Relaxed crystal structures

InP (Fm-3m), relaxed in r2SCAN:
{"group": "Fm-3m", "cell": {"a": 5.495}, "sites": [["In", "4a", 0, 0, 0], ["P", "4b", 0.5, 0.5, 0.5]]}

Ti2NbIn (Fm-3m), relaxed in r2SCAN:
{"group": "Fm-3m", "cell": {"a": 6.611}, "sites": [["In", "4a", 0, 0, 0], ["Nb", "4b", 0.5, 0.5, 0.5], ["Ti", "8c", 0.25, 0.25, 0.25]]}

Sc2TcIn (Fm-3m), relaxed in r2SCAN:
{"group": "Fm-3m", "cell": {"a": 6.747}, "sites": [["In", "4a", 0, 0, 0], ["Tc", "4b", 0.5, 0.5, 0.5], ["Sc", "8c", 0.25, 0.25, 0.25]]}

Ti2NbIn (P4/mmm), relaxed in r2SCAN:
{"group": "P4/mmm", "cell": {"a": 4.428, "c": 3.693}, "sites": [["In", "1a", 0, 0, 0], ["Nb", "1c", 0.5, 0.5, 0], ["Ti", "2e", 0, 0.5, 0.5]]}

Sc2TcIn (P4/mmm), relaxed in r2SCAN:
{"group": "P4/mmm", "cell": {"a": 3.391, "c": 6.811}, "sites": [["Tc", "1a", 0, 0, 0], ["In", "1b", 0, 0, 0.5], ["Sc", "2h", 0.5, 0.5, 0.2142]]}

Ti2NbIn (P4/mmm), relaxed in r2SCAN:
{"group": "P4/mmm", "cell": {"a": 3.362, "c": 6.473}, "sites": [["Nb", "1a", 0, 0, 0], ["In", "1b", 0, 0, 0.5], ["Ti", "2h", 0.5, 0.5, 0.2267]]}

Ti2TaIn (P4/mmm), relaxed in r2SCAN:
{"group": "P4/mmm", "cell": {"a": 3.348, "c": 6.515}, "sites": [["Ta", "1a", 0, 0, 0], ["In", "1b", 0, 0, 0.5], ["Ti", "2h", 0.5, 0.5, 0.2289]]}

Zr2NbIn (P4/mmm), relaxed in r2SCAN:
{"group": "P4/mmm", "cell": {"a": 3.558, "c": 6.74}, "sites": [["Nb", "1a", 0, 0, 0], ["In", "1b", 0, 0, 0.5], ["Zr", "2h", 0.5, 0.5, 0.2329]]}
